Relaxed surfaces of SnTeLa2 (I41/amd)

Miller indices refer to the conventional cell with roughly a = 6.5 Å, c = 13.1 Å. A slab's termination, or an adsorbate's site, needn't be the most stable one. Unless it was free, the lattice is the bulk crystal's, which may come from another functional.

A (001) slab (8 La, 4 Sn and 4 Te atoms), relaxed in r2SCAN+rVV10:
16
Lattice="6.5139 0 0 0 6.5139 0 0 0 25.5581" pbc="T T F"
Te 3.257 1.628 7.768
Sn 0 4.885 7.846
La 0 1.628 7.946
La 3.257 4.885 7.999
Te 0 1.628 11.148
La 0 4.885 11.085
La 3.257 1.628 11.174
Sn 3.257 4.885 11.175
Sn 3.257 1.628 14.383
Te 0 4.885 14.411
La 3.257 4.885 14.384
La 0 1.628 14.473
La 3.257 1.628 17.559
La 0 4.885 17.612
Sn 0 1.628 17.712
Te 3.257 4.885 17.79

A (100) slab (16 La, 8 Sn and 8 Te atoms), relaxed in r2SCAN+rVV10:
32
Lattice="6.5139 0 0 0 13.1076 0 0 0 25.4109" pbc="T T F"
Te 1.628 1.63 7.694
Te 4.885 11.477 7.694
Sn 4.885 4.901 7.826
Sn 1.628 8.206 7.826
La 1.628 4.961 7.874
La 4.885 8.147 7.874
La 4.885 1.693 7.976
La 1.628 11.415 7.976
La 1.628 1.597 11.056
Sn 4.885 1.628 11.105
Te 1.628 4.917 11.089
La 4.885 4.865 11.059
La 1.628 8.243 11.059
Te 4.885 8.191 11.089
Sn 1.628 11.48 11.105
La 4.885 11.51 11.056
Te 1.628 1.637 14.322
Sn 4.885 4.926 14.306
Sn 1.628 8.182 14.306
Te 4.885 11.47 14.322
La 4.885 1.689 14.352
La 1.628 4.956 14.355
La 4.885 8.151 14.355
La 1.628 11.419 14.352
La 4.885 4.861 17.435
La 1.628 8.246 17.435
La 1.628 1.593 17.537
La 4.885 11.515 17.537
Sn 4.885 1.653 17.585
Sn 1.628 11.455 17.585
Te 1.628 4.924 17.717
Te 4.885 8.184 17.717

A (101) slab (12 La, 6 Sn and 6 Te atoms), relaxed in r2SCAN+rVV10:
24
Lattice="6.5139 0 0 -3.257 7.3185 0 0 0 31.6816" pbc="T T F"
Te 4.885 0.139 7.709
La 1.628 0.133 8.023
Sn 1.628 2.93 9.31
La 4.885 2.907 9.375
La 1.628 5.855 10.621
Sn -1.628 5.859 10.701
La 1.628 1.454 12.195
Te 4.885 1.488 12.221
Te 1.628 4.457 13.613
La -1.628 4.483 13.676
Sn 1.628 0.052 15.118
La 4.885 0.077 15.148
La 1.628 2.965 16.533
Sn 4.885 2.989 16.564
La -1.628 5.877 18.006
Te 1.628 5.903 18.068
Te 1.628 1.553 19.46
La 4.885 1.588 19.487
Sn -1.628 4.501 20.981
La 1.628 4.505 21.061
La 1.628 0.135 22.307
Sn 4.885 0.111 22.372
La 4.885 2.908 23.659
Te 1.628 2.902 23.973

A (105) slab (20 La, 10 Sn and 10 Te atoms), relaxed in r2SCAN+rVV10:
40
Lattice="6.5139 0 0 -3.257 17.5542 0 0 0 27.1918" pbc="T T F"
Te 1.628 2.984 7.745
La 4.885 2.892 8.007
Sn -1.628 10.18 8.441
La 1.628 10.224 8.56
Sn 1.628 17.546 9.022
La 1.628 0.065 9.135
Te 1.628 7.286 9.605
La 4.885 7.361 9.782
Te -1.628 14.623 10.217
La 1.628 14.645 10.416
La 1.628 4.304 10.812
Sn 4.885 4.296 10.806
La -1.628 11.563 11.343
Sn 1.628 11.573 11.426
La 4.885 1.225 12.033
Te 1.628 1.271 12.108
La 1.628 8.56 12.738
Te 4.885 8.573 12.74
La -1.628 15.796 13.35
Sn 1.628 15.815 13.363
Sn 1.628 5.484 13.829
La 4.885 5.502 13.842
Te -1.628 12.726 14.452
La 1.628 12.739 14.454
Te 4.885 2.473 15.084
La 1.628 2.52 15.159
La -1.628 9.736 15.849
Sn 1.628 9.726 15.766
Sn -1.628 17.002 16.386
La 1.628 16.995 16.38
La 1.628 6.653 16.776
Te 4.885 6.676 16.975
La -1.628 13.938 17.41
Te 1.628 14.013 17.587
La 4.885 3.679 18.057
Sn 1.628 3.753 18.17
La 1.628 11.075 18.631
Sn -1.628 11.118 18.75
La 1.628 0.852 19.185
Te 4.885 0.761 19.447

A (001) slab (8 La, 4 Sn and 4 Te atoms), relaxed in RPBE:
16
Lattice="6.5987 0 0 0 6.5987 0 0 0 25.6915" pbc="T T F"
Te 0 1.65 7.75
Sn 3.299 4.949 7.817
La 3.299 1.65 8.021
La 0 4.949 7.974
La 3.299 4.949 11.119
La 0 1.65 11.207
Sn 3.299 1.65 11.231
Te 0 4.949 11.203
Sn 0 1.65 14.46
La 3.299 1.65 14.485
Te 3.299 4.949 14.489
La 0 4.949 14.572
La 0 1.65 17.671
La 3.299 4.949 17.718
Te 3.299 1.65 17.942
Sn 0 4.949 17.875

A (001) slab with H added as an adsorbate (1 H, 8 La, 4 Sn and 4 Te atoms), relaxed in RPBE with the first 8 atoms held:
17
Lattice="6.5987 0 0 0 6.5987 0 0 0 25.6915" pbc="T T F"
Te 0 1.65 6.5
Sn 3.299 4.949 6.567
La 0 4.949 6.724
La 3.299 1.65 6.771
La 3.299 4.949 9.869
La 0 1.65 9.957
Sn 3.299 1.65 9.981
Te 0 4.949 9.953
La 3.3 1.639 13.233
Te 3.306 4.935 13.235
Sn 0 1.641 13.253
La 0.002 4.951 13.252
La 6.577 1.423 16.43
La 3.489 4.932 16.447
Sn 0.176 4.695 16.607
Te 3.291 1.615 16.676
H 5.566 5.925 17.436

A (001) slab with H added as an adsorbate (1 H, 8 La, 4 Sn and 4 Te atoms), relaxed in RPBE with the first 8 atoms held:
17
Lattice="6.5987 0 0 0 6.5987 0 0 0 25.6915" pbc="T T F"
Te 0 1.65 6.5
Sn 3.299 4.949 6.567
La 0 4.949 6.724
La 3.299 1.65 6.771
La 3.299 4.949 9.869
La 0 1.65 9.957
Sn 3.299 1.65 9.981
Te 0 4.949 9.953
Sn 0.02 1.65 13.223
La 3.313 1.65 13.232
Te 3.294 4.949 13.235
La 6.574 4.949 13.289
La 0.092 1.65 16.36
La 3.445 4.949 16.466
Te 3.395 1.65 16.675
Sn 0.164 4.949 16.657
H 5.393 4.949 17.904

A (001) slab with H added as an adsorbate (1 H, 8 La, 4 Sn and 4 Te atoms), relaxed in RPBE with the first 8 atoms held:
17
Lattice="6.5987 0 0 0 6.5987 0 0 0 25.6915" pbc="T T F"
Te 0 1.65 6.5
Sn 3.299 4.949 6.567
La 0 4.949 6.724
La 3.299 1.65 6.771
La 3.299 4.949 9.869
La 0 1.65 9.957
Sn 3.299 1.65 9.981
Te 0 4.949 9.953
Sn 0 1.65 13.231
La 3.299 1.65 13.224
Te 3.299 4.949 13.207
La 0 4.949 13.299
La 0 1.65 16.36
La 3.299 4.949 16.377
Sn 0 4.949 16.564
Te 3.299 1.65 16.717
H 0 4.949 18.352

A (100) slab (12 La, 6 Sn and 6 Te atoms), relaxed in RPBE:
24
Lattice="6.5987 0 0 0 13.2871 0 0 0 22.2387" pbc="T T F"
Te 1.65 4.988 7.699
Te 4.949 8.299 7.699
Sn 4.949 1.674 7.812
Sn 1.65 11.613 7.812
La 1.65 1.623 7.891
La 4.949 11.664 7.891
La 4.949 4.927 7.969
La 1.65 8.36 7.969
Te 1.65 1.666 11.119
La 4.949 1.718 11.119
La 1.65 5.028 11.119
Sn 4.949 5 11.119
Sn 1.65 8.288 11.119
La 4.949 8.259 11.119
La 1.65 11.569 11.119
Te 4.949 11.621 11.119
La 1.65 1.623 14.348
La 4.949 4.927 14.27
La 1.65 8.36 14.27
La 4.949 11.664 14.348
Sn 4.949 1.674 14.426
Sn 1.65 11.613 14.426
Te 1.65 4.988 14.54
Te 4.949 8.299 14.54

A (100) slab with H added as an adsorbate (1 H, 12 La, 6 Sn and 6 Te atoms), relaxed in RPBE with the first 16 atoms held:
25
Lattice="6.5987 0 0 0 13.2871 0 0 0 22.2387" pbc="T T F"
Te 1.65 4.988 6.449
Te 4.949 8.299 6.449
La 1.65 1.623 6.641
Sn 4.949 1.674 6.562
Sn 1.65 11.613 6.562
La 4.949 11.664 6.641
La 4.949 4.927 6.719
La 1.65 8.36 6.719
Te 1.65 1.666 9.869
La 4.949 1.718 9.869
La 1.65 5.028 9.869
Sn 4.949 5 9.869
Sn 1.65 8.288 9.869
La 4.949 8.259 9.869
La 1.65 11.569 9.869
Te 4.949 11.621 9.869
La 4.945 4.922 13.01
La 1.626 8.262 13.012
La 1.624 1.591 13.086
La 5.08 11.682 13.088
Sn 4.941 1.647 13.195
Sn 1.773 11.536 13.232
Te 1.644 4.94 13.307
Te 4.937 8.288 13.298
H 0.529 12.823 13.968

A (100) slab with H added as an adsorbate (1 H, 12 La, 6 Sn and 6 Te atoms), relaxed in RPBE with the first 16 atoms held:
25
Lattice="6.5987 0 0 0 13.2871 0 0 0 22.2387" pbc="T T F"
Te 1.65 4.988 6.449
Te 4.949 8.299 6.449
La 1.65 1.623 6.641
Sn 4.949 1.674 6.562
Sn 1.65 11.613 6.562
La 4.949 11.664 6.641
La 4.949 4.927 6.719
La 1.65 8.36 6.719
Te 1.65 1.666 9.869
La 4.949 1.718 9.869
La 1.65 5.028 9.869
Sn 4.949 5 9.869
Sn 1.65 8.288 9.869
La 4.949 8.259 9.869
La 1.65 11.569 9.869
Te 4.949 11.621 9.869
La 4.992 4.944 13.013
La 1.606 8.343 13.013
La 1.639 1.617 13.09
La 4.959 11.671 13.09
Sn 4.97 1.659 13.226
Sn 1.629 11.628 13.226
Te 1.682 4.986 13.308
Te 4.916 8.301 13.308
H 0 0 13.71

A (100) slab with H added as an adsorbate (1 H, 12 La, 6 Sn and 6 Te atoms), relaxed in RPBE with the first 16 atoms held:
25
Lattice="6.5987 0 0 0 13.2871 0 0 0 22.2387" pbc="T T F"
Te 1.65 4.988 6.449
Te 4.949 8.299 6.449
La 1.65 1.623 6.641
Sn 4.949 1.674 6.562
Sn 1.65 11.613 6.562
La 4.949 11.664 6.641
La 4.949 4.927 6.719
La 1.65 8.36 6.719
Te 1.65 1.666 9.869
La 4.949 1.718 9.869
La 1.65 5.028 9.869
Sn 4.949 5 9.869
Sn 1.65 8.288 9.869
La 4.949 8.259 9.869
La 1.65 11.569 9.869
Te 4.949 11.621 9.869
La 4.949 5.089 13.018
La 1.65 8.423 13.006
La 1.65 1.679 13.068
La 4.949 11.717 13.083
Sn 4.949 1.819 13.169
Sn 1.65 11.71 13.19
Te 1.65 5.058 13.306
Te 4.949 8.381 13.322
H 4.949 0.482 14.428
